Relaxed surfaces of Sr4RuO6 (R-3c)

Miller indices refer to the conventional cell with roughly a = 9.9 Å, c = 11.9 Å. A slab's termination, or an adsorbate's site, needn't be the most stable one. Unless it was free, the lattice is the bulk crystal's, which may come from another functional.

A (11-20) slab with CO added as an adsorbate (1 C, 25 O, 4 Ru and 16 Sr atoms, net moment 2 μB), relaxed in r2SCAN with the first 22 atoms held:
46
Lattice="6.8788 0 0 -0.1791 9.6628 0 0 0 23.8586" pbc="T T F"
Sr 0.946 0.699 6.699
Sr 2.404 4.133 6.699
O 0.352 5.848 6.655
O 2.819 8.646 6.655
Sr 5.025 7.247 7.116
O 2.958 1.81 7.279
O 0.392 3.022 7.279
O 4.66 4.844 7.609
O 5.389 9.65 7.61
Sr 5.114 2.416 8.005
Ru 3.519 0.002 8.203
Ru 6.71 4.829 8.203
Sr 1.585 7.247 8.221
O 1.783 4.893 8.914
O 1.388 9.601 8.914
O 6.324 6.572 9.246
O 3.726 7.922 9.246
Sr 1.675 2.416 9.652
O 4.012 1.077 9.836
O 6.216 3.754 9.836
Sr 4.099 5.472 10.051
Sr 5.95 9.022 10.051
Sr 0.65 5.469 11.313
Sr 2.5 9.035 11.298
O 2.753 3.753 11.534
O 0.603 1.072 11.561
Sr 5.105 2.424 11.711
O 2.893 6.577 12.079
O 0.278 7.908 12.185
O 5.204 4.904 12.433
O 4.847 9.586 12.478
Ru 3.256 4.84 13.149
Sr 5.003 7.246 13.119
Ru 0.078 0.027 13.162
Sr 1.633 2.442 13.396
O 2.086 9.66 13.626
O 1.215 4.882 13.747
O 6.272 1.959 13.912
O 3.768 3.101 14.139
Sr 1.68 7.237 14.209
Sr 4.292 0.821 14.651
Sr 5.824 4.188 14.679
O 3.791 5.894 14.686
O 6.169 8.497 15.037
C 0.072 9.572 15.093
O 0.763 0.429 16.062

A (11-20) slab with CO added as an adsorbate (1 C, 25 O, 4 Ru and 16 Sr atoms, net moment 2 μB), relaxed in r2SCAN with the first 22 atoms held:
46
Lattice="6.8788 0 0 -0.1791 9.6628 0 0 0 23.8586" pbc="T T F"
Sr 0.946 0.699 6.699
Sr 2.404 4.133 6.699
O 0.352 5.848 6.655
O 2.819 8.646 6.655
Sr 5.025 7.247 7.116
O 2.958 1.81 7.279
O 0.392 3.022 7.279
O 4.66 4.844 7.609
O 5.389 9.65 7.61
Sr 5.114 2.416 8.005
Ru 3.519 0.002 8.203
Ru 6.71 4.829 8.203
Sr 1.585 7.247 8.221
O 1.783 4.893 8.914
O 1.388 9.601 8.914
O 6.324 6.572 9.246
O 3.726 7.922 9.246
Sr 1.675 2.416 9.652
O 4.012 1.077 9.836
O 6.216 3.754 9.836
Sr 4.099 5.472 10.051
Sr 5.95 9.022 10.051
Sr 0.688 5.462 11.279
Sr 2.525 9.015 11.314
O 0.599 1.071 11.526
O 2.755 3.771 11.567
Sr 5.13 2.413 11.73
O 0.273 7.909 12.075
O 2.904 6.602 12.191
O 4.846 9.595 12.437
O 5.189 4.886 12.489
Sr 5.048 7.243 13.114
Ru -0.083 9.651 13.145
Ru 3.287 4.801 13.189
Sr 1.735 2.375 13.371
O 1.095 4.793 13.556
O 1.96 9.599 13.747
O 3.948 2.901 14.012
O 6.47 1.728 14.122
Sr 1.473 7.24 14.196
Sr 4.415 0.644 14.689
Sr 5.992 4.014 14.674
O 6.257 8.602 14.682
C 3.035 5.062 15.101
O 4.084 5.871 15.057
O 2.313 4.814 16.049

A (11-20) slab with CO added as an adsorbate (1 C, 25 O, 4 Ru and 16 Sr atoms), relaxed in r2SCAN with the first 22 atoms held:
46
Lattice="6.8788 0 0 -0.1791 9.6628 0 0 0 23.8586" pbc="T T F"
Sr 0.946 0.699 6.699
Sr 2.404 4.133 6.699
O 0.352 5.848 6.655
O 2.819 8.646 6.655
Sr 5.025 7.247 7.116
O 2.958 1.81 7.279
O 0.392 3.022 7.279
O 4.66 4.844 7.609
O 5.389 9.65 7.61
Sr 5.114 2.416 8.005
Ru 3.519 0.002 8.203
Ru 6.71 4.829 8.203
Sr 1.585 7.247 8.221
O 1.783 4.893 8.914
O 1.388 9.601 8.914
O 6.324 6.572 9.246
O 3.726 7.922 9.246
Sr 1.675 2.416 9.652
O 4.012 1.077 9.836
O 6.216 3.754 9.836
Sr 4.099 5.472 10.051
Sr 5.95 9.022 10.051
Sr 0.653 5.474 11.329
Sr 2.521 9.023 11.306
O 0.547 1.117 11.461
O 2.78 3.78 11.521
Sr 5.123 2.41 11.719
O 0.29 7.919 12.078
O 2.923 6.527 12.234
O 4.813 9.577 12.424
O 5.274 4.895 12.509
Ru 0.075 0.031 13.094
Ru 3.294 4.798 13.182
Sr 5.052 7.259 13.18
Sr 1.683 2.397 13.306
O 2.114 0.04 13.654
O 1.314 4.841 13.8
O 6.37 1.812 14.021
O 3.824 3.124 14.069
Sr 1.518 7.362 14.338
Sr 4.379 0.529 14.733
Sr 5.981 4.064 14.749
O 6.335 8.713 14.65
O 4.075 5.672 15.021
O 3.675 7.776 15.517
C 4.254 6.682 15.886

A (11-20) slab with CO added as an adsorbate (1 C, 25 O, 4 Ru and 16 Sr atoms), relaxed in r2SCAN with the first 22 atoms held:
46
Lattice="6.8788 0 0 -0.1791 9.6628 0 0 0 23.8586" pbc="T T F"
Sr 0.946 0.699 6.699
Sr 2.404 4.133 6.699
O 0.352 5.848 6.655
O 2.819 8.646 6.655
Sr 5.025 7.247 7.116
O 2.958 1.81 7.279
O 0.392 3.022 7.279
O 4.66 4.844 7.609
O 5.389 9.65 7.61
Sr 5.114 2.416 8.005
Ru 3.519 0.002 8.203
Ru 6.71 4.829 8.203
Sr 1.585 7.247 8.221
O 1.783 4.893 8.914
O 1.388 9.601 8.914
O 6.324 6.572 9.246
O 3.726 7.922 9.246
Sr 1.675 2.416 9.652
O 4.012 1.077 9.836
O 6.216 3.754 9.836
Sr 4.099 5.472 10.051
Sr 5.95 9.022 10.051
Sr 0.662 5.462 11.324
Sr 2.516 9.032 11.308
O 0.555 1.121 11.475
O 2.773 3.773 11.54
Sr 5.114 2.413 11.726
O 0.303 7.932 12.061
O 2.912 6.523 12.207
O 4.813 9.585 12.419
O 5.264 4.885 12.491
Ru 0.072 0.03 13.096
Sr 5.061 7.246 13.11
Ru 3.291 4.812 13.186
Sr 1.679 2.405 13.339
O 2.111 0.034 13.68
O 1.299 4.849 13.798
O 6.355 1.802 14.034
O 3.82 3.13 14.087
Sr 1.51 7.347 14.316
O 6.298 8.682 14.634
Sr 4.388 0.501 14.736
Sr 5.944 4.084 14.743
O 4.045 5.787 14.936
C 3.873 7.03 15.616
O 4.427 7.113 16.697

A (11-20) slab with CO added as an adsorbate (1 C, 25 O, 4 Ru and 16 Sr atoms, net moment 2 μB), relaxed in r2SCAN with the first 22 atoms held:
46
Lattice="6.8788 0 0 -0.1791 9.6628 0 0 0 23.8586" pbc="T T F"
Sr 0.946 0.699 6.699
Sr 2.404 4.133 6.699
O 0.352 5.848 6.655
O 2.819 8.646 6.655
Sr 5.025 7.247 7.116
O 2.958 1.81 7.279
O 0.392 3.022 7.279
O 4.66 4.844 7.609
O 5.389 9.65 7.61
Sr 5.114 2.416 8.005
Ru 3.519 0.002 8.203
Ru 6.71 4.829 8.203
Sr 1.585 7.247 8.221
O 1.783 4.893 8.914
O 1.388 9.601 8.914
O 6.324 6.572 9.246
O 3.726 7.922 9.246
Sr 1.675 2.416 9.652
O 4.012 1.077 9.836
O 6.216 3.754 9.836
Sr 4.099 5.472 10.051
Sr 5.95 9.022 10.051
Sr 2.477 8.997 11.246
Sr 0.626 5.484 11.295
O 0.655 1.061 11.516
O 2.766 3.774 11.48
Sr 5.111 2.424 11.767
O 2.819 6.596 12.085
O 0.253 7.957 12.154
O 5.183 4.934 12.434
O 5.06 0.008 12.597
Ru 3.245 4.849 13.121
Ru 0.091 0.011 13.191
Sr 4.947 7.285 13.165
Sr 1.657 2.514 13.301
O 1.165 4.834 13.701
O 2.174 9.518 13.791
O 6.352 1.939 14.008
O 3.812 3.053 14.043
Sr 1.458 7.095 14.324
C 1.364 0.235 14.637
Sr 5.782 4.187 14.677
O 3.69 5.843 14.689
O 6.084 8.444 14.835
Sr 4.612 0.703 14.924
O 1.571 0.607 15.78

A (11-20) slab with CO added as an adsorbate (1 C, 25 O, 4 Ru and 16 Sr atoms), relaxed in r2SCAN with the first 22 atoms held:
46
Lattice="6.8788 0 0 -0.1791 9.6628 0 0 0 23.8586" pbc="T T F"
Sr 0.946 0.699 6.699
Sr 2.404 4.133 6.699
O 0.352 5.848 6.655
O 2.819 8.646 6.655
Sr 5.025 7.247 7.116
O 2.958 1.81 7.279
O 0.392 3.022 7.279
O 4.66 4.844 7.609
O 5.389 9.65 7.61
Sr 5.114 2.416 8.005
Ru 3.519 0.002 8.203
Ru 6.71 4.829 8.203
Sr 1.585 7.247 8.221
O 1.783 4.893 8.914
O 1.388 9.601 8.914
O 6.324 6.572 9.246
O 3.726 7.922 9.246
Sr 1.675 2.416 9.652
O 4.012 1.077 9.836
O 6.216 3.754 9.836
Sr 4.099 5.472 10.051
Sr 5.95 9.022 10.051
Sr 0.64 5.502 11.301
Sr 2.471 9.051 11.332
O 0.604 1.134 11.51
O 2.837 3.671 11.545
Sr 5.215 2.385 11.647
O 2.87 6.541 12.012
O 0.211 7.906 12.146
O 4.774 9.605 12.452
O 5.226 4.875 12.591
Ru 3.204 4.835 13.116
Sr 4.933 7.245 13.136
Ru 0.016 0.015 13.16
Sr 1.692 2.343 13.385
O 1.221 4.869 13.67
O 1.992 9.66 13.821
O 6.274 1.944 14.023
Sr 1.371 7.379 14.307
Sr 6.055 4.176 14.716
Sr 4.51 0.525 14.781
O 6.089 8.527 14.776
O 3.522 3.484 14.948
O 3.643 5.722 15.026
C 3.063 4.608 15.536
O 2.222 4.636 16.421

A (11-20) slab (24 O, 4 Ru and 16 Sr atoms), relaxed in r2SCAN with the first 22 atoms held:
44
Lattice="6.8788 0 0 -0.1791 9.6628 0 0 0 23.8586" pbc="T T F"
Sr 0.946 0.699 6.699
Sr 2.404 4.133 6.699
O 0.352 5.848 6.655
O 2.819 8.646 6.655
Sr 5.025 7.247 7.116
O 2.958 1.81 7.279
O 0.392 3.022 7.279
O 4.66 4.844 7.609
O 5.389 9.65 7.61
Sr 5.114 2.416 8.005
Ru 3.519 0.002 8.203
Ru 6.71 4.829 8.203
Sr 1.585 7.247 8.221
O 1.783 4.893 8.914
O 1.388 9.601 8.914
O 6.324 6.572 9.246
O 3.726 7.922 9.246
Sr 1.675 2.416 9.652
O 4.012 1.077 9.836
O 6.216 3.754 9.836
Sr 4.099 5.472 10.051
Sr 5.95 9.022 10.051
Sr 0.66 5.472 11.308
Sr 2.51 9.022 11.309
O 0.573 1.077 11.523
O 2.776 3.755 11.523
Sr 5.113 2.416 11.707
O 2.884 6.572 12.113
O 0.286 7.923 12.113
O 5.221 4.892 12.446
O 4.827 9.602 12.446
Sr 5.025 7.247 13.137
Ru 0.079 0.003 13.156
Ru 3.27 4.83 13.156
Sr 1.674 2.416 13.353
O 1.219 4.845 13.75
O 1.95 9.65 13.75
O 6.396 1.81 14.079
O 3.831 3.022 14.08
Sr 1.583 7.248 14.243
Sr 4.385 0.699 14.661
Sr 5.842 4.134 14.662
O 3.79 5.848 14.705
O 6.258 8.647 14.704

A (11-20) slab (24 O, 4 Ru and 16 Sr atoms), relaxed in HSE06+D4 with the first 22 atoms held:
44
Lattice="6.8788 0 0 -0.1791 9.6628 0 0 0 23.8586" pbc="T T F"
Sr 0.946 0.699 6.699
Sr 2.404 4.133 6.699
O 0.352 5.848 6.655
O 2.819 8.646 6.655
Sr 5.025 7.247 7.116
O 2.958 1.81 7.279
O 0.392 3.022 7.279
O 4.66 4.844 7.609
O 5.389 9.65 7.61
Sr 5.114 2.416 8.005
Ru 3.519 0.002 8.203
Ru 6.71 4.829 8.203
Sr 1.585 7.247 8.221
O 1.783 4.893 8.914
O 1.388 9.601 8.914
O 6.324 6.572 9.246
O 3.726 7.922 9.246
Sr 1.675 2.416 9.652
O 4.012 1.077 9.836
O 6.216 3.754 9.836
Sr 4.099 5.472 10.051
Sr 5.95 9.022 10.051
Sr 0.663 5.469 11.281
Sr 2.508 9.025 11.281
O 0.573 1.075 11.505
O 2.777 3.756 11.505
Sr 5.114 2.416 11.675
O 2.887 6.564 12.086
O 0.284 7.93 12.086
O 5.208 4.899 12.411
O 4.842 9.595 12.412
Ru 0.081 0.003 13.116
Ru 3.269 4.829 13.116
Sr 5.025 7.247 13.092
Sr 1.675 2.416 13.321
O 1.228 4.84 13.703
O 1.942 9.654 13.703
O 6.401 1.806 14.026
O 3.828 3.026 14.026
Sr 1.585 7.247 14.177
Sr 4.388 0.708 14.593
Sr 5.84 4.124 14.593
O 3.791 5.844 14.638
O 6.259 8.65 14.638

A (11-20) slab with CO added as an adsorbate (1 C, 25 O, 4 Ru and 16 Sr atoms, net moment 2 μB), relaxed in HSE06+D4 with the first 22 atoms held:
46
Lattice="6.8788 0 0 -0.1791 9.6628 0 0 0 23.8586" pbc="T T F"
Sr 0.946 0.699 6.699
Sr 2.404 4.133 6.699
O 0.352 5.848 6.655
O 2.819 8.646 6.655
Sr 5.025 7.247 7.116
O 2.958 1.81 7.279
O 0.392 3.022 7.279
O 4.66 4.844 7.609
O 5.389 9.65 7.61
Sr 5.114 2.416 8.005
Ru 3.519 0.002 8.203
Ru 6.71 4.829 8.203
Sr 1.585 7.247 8.221
O 1.783 4.893 8.914
O 1.388 9.601 8.914
O 6.324 6.572 9.246
O 3.726 7.922 9.246
Sr 1.675 2.416 9.652
O 4.012 1.077 9.836
O 6.216 3.754 9.836
Sr 4.099 5.472 10.051
Sr 5.95 9.022 10.051
Sr 0.655 5.467 11.282
Sr 2.494 9.041 11.278
O 0.593 1.078 11.533
O 2.757 3.758 11.512
Sr 5.116 2.417 11.676
O 2.903 6.57 12.053
O 0.279 7.915 12.155
O 5.195 4.907 12.401
O 4.847 9.573 12.452
Ru 0.081 0.028 13.129
Ru 3.258 4.834 13.103
Sr 5.014 7.246 13.073
Sr 1.625 2.44 13.348
O 2.057 9.656 13.605
O 1.225 4.872 13.695
O 6.277 1.942 13.866
O 3.764 3.092 14.072
Sr 1.688 7.222 14.14
Sr 4.282 0.828 14.575
Sr 5.818 4.168 14.612
O 3.795 5.882 14.616
O 6.225 8.507 14.97
C 0.073 9.599 15.054
O 0.722 0.481 16.02

A (11-20) slab with C added as an adsorbate (1 C, 24 O, 4 Ru and 16 Sr atoms, net moment 2 μB), relaxed in RPBE with the first 26 atoms held:
45
Lattice="7.0117 0 0 -0.2373 9.8289 0 0 0 24.0419" pbc="T T F"
Sr 0.982 0.72 6.736
Sr 2.405 4.194 6.736
O 0.32 5.95 6.689
O 2.83 8.793 6.689
Sr 5.081 7.371 7.168
O 3.013 1.843 7.294
O 0.375 3.071 7.295
O 4.723 4.93 7.649
O 5.44 9.813 7.649
Sr 5.2 2.457 8.009
Ru 3.588 0.001 8.247
Ru 6.811 4.913 8.247
Sr 1.575 7.372 8.271
O 1.789 4.977 8.964
O 1.361 9.767 8.964
O 6.417 6.682 9.312
O 3.744 8.061 9.312
Sr 1.694 2.457 9.734
O 4.082 1.101 9.898
O 6.317 3.814 9.898
Sr 4.161 5.56 10.129
Sr 6.001 9.183 10.129
Sr 0.655 5.56 11.413
Sr 2.495 9.183 11.413
O 0.576 1.101 11.644
O 2.811 3.813 11.644
Sr 5.227 2.519 11.741
O 2.937 6.735 12.248
O 0.212 8.092 12.268
O 5.282 4.962 12.641
O 4.855 9.772 12.594
Ru 0.048 0.043 13.275
Sr 5.084 7.33 13.312
Ru 3.258 4.966 13.358
Sr 1.706 2.507 13.545
O 1.07 5.016 13.727
O 2.19 0.051 13.92
O 6.418 1.943 14.136
Sr 1.531 7.391 14.357
Sr 6.114 4.255 14.84
Sr 4.542 0.658 14.879
O 6.268 8.862 14.866
O 3.72 3.467 14.987
O 4.021 5.77 15.247
C 3.108 4.705 15.426

A (11-20) slab with C added as an adsorbate (1 C, 24 O, 4 Ru and 16 Sr atoms), relaxed in RPBE with the first 26 atoms held:
45
Lattice="7.0117 0 0 -0.2373 9.8289 0 0 0 24.0419" pbc="T T F"
Sr 0.982 0.72 6.736
Sr 2.405 4.194 6.736
O 0.32 5.95 6.689
O 2.83 8.793 6.689
Sr 5.081 7.371 7.168
O 3.013 1.843 7.294
O 0.375 3.071 7.295
O 4.723 4.93 7.649
O 5.44 9.813 7.649
Sr 5.2 2.457 8.009
Ru 3.588 0.001 8.247
Ru 6.811 4.913 8.247
Sr 1.575 7.372 8.271
O 1.789 4.977 8.964
O 1.361 9.767 8.964
O 6.417 6.682 9.312
O 3.744 8.061 9.312
Sr 1.694 2.457 9.734
O 4.082 1.101 9.898
O 6.317 3.814 9.898
Sr 4.161 5.56 10.129
Sr 6.001 9.183 10.129
Sr 0.655 5.56 11.413
Sr 2.495 9.183 11.413
O 0.576 1.101 11.644
O 2.811 3.813 11.644
Sr 5.233 2.47 11.81
O 2.896 6.673 12.233
O 0.199 8.051 12.295
O 5.356 4.986 12.623
O 4.813 9.79 12.605
Sr 5.019 7.382 13.141
Ru 0.041 0.033 13.332
Ru 3.313 4.846 13.321
Sr 1.7 2.419 13.47
O 2.102 -0.001 13.976
O 1.355 4.884 13.971
O 6.516 1.841 14.266
O 3.866 3.191 14.357
Sr 1.539 7.393 14.4
Sr 4.419 0.772 14.846
Sr 6.089 4.267 14.863
O 5.809 8.607 15.272
C 6.071 7.344 15.648
O 5.025 6.575 15.741

A (11-20) slab (24 O, 4 Ru and 16 Sr atoms), relaxed in RPBE with the first 26 atoms held:
44
Lattice="7.0117 0 0 -0.2373 9.8289 0 0 0 24.0419" pbc="T T F"
Sr 0.982 0.72 6.736
Sr 2.405 4.194 6.736
O 0.32 5.95 6.689
O 2.83 8.793 6.689
Sr 5.081 7.371 7.168
O 3.013 1.843 7.294
O 0.375 3.071 7.295
O 4.723 4.93 7.649
O 5.44 9.813 7.649
Sr 5.2 2.457 8.009
Ru 3.588 0.001 8.247
Ru 6.811 4.913 8.247
Sr 1.575 7.372 8.271
O 1.789 4.977 8.964
O 1.361 9.767 8.964
O 6.417 6.682 9.312
O 3.744 8.061 9.312
Sr 1.694 2.457 9.734
O 4.082 1.101 9.898
O 6.317 3.814 9.898
Sr 4.161 5.56 10.129
Sr 6.001 9.183 10.129
Sr 0.655 5.56 11.413
Sr 2.495 9.183 11.413
O 0.576 1.101 11.644
O 2.811 3.813 11.644
Sr 5.196 2.46 11.81
O 2.912 6.683 12.23
O 0.237 8.062 12.229
O 5.295 4.979 12.578
O 4.865 9.768 12.576
Ru 0.08 0.003 13.293
Ru 3.303 4.916 13.295
Sr 5.08 7.373 13.27
Sr 1.691 2.46 13.535
O 1.214 4.931 13.894
O 1.931 9.815 13.893
O 6.514 1.846 14.244
O 3.877 3.073 14.249
Sr 1.571 7.375 14.372
Sr 4.486 0.722 14.807
Sr 5.909 4.197 14.806
O 3.825 5.952 14.853
O 6.333 8.794 14.852
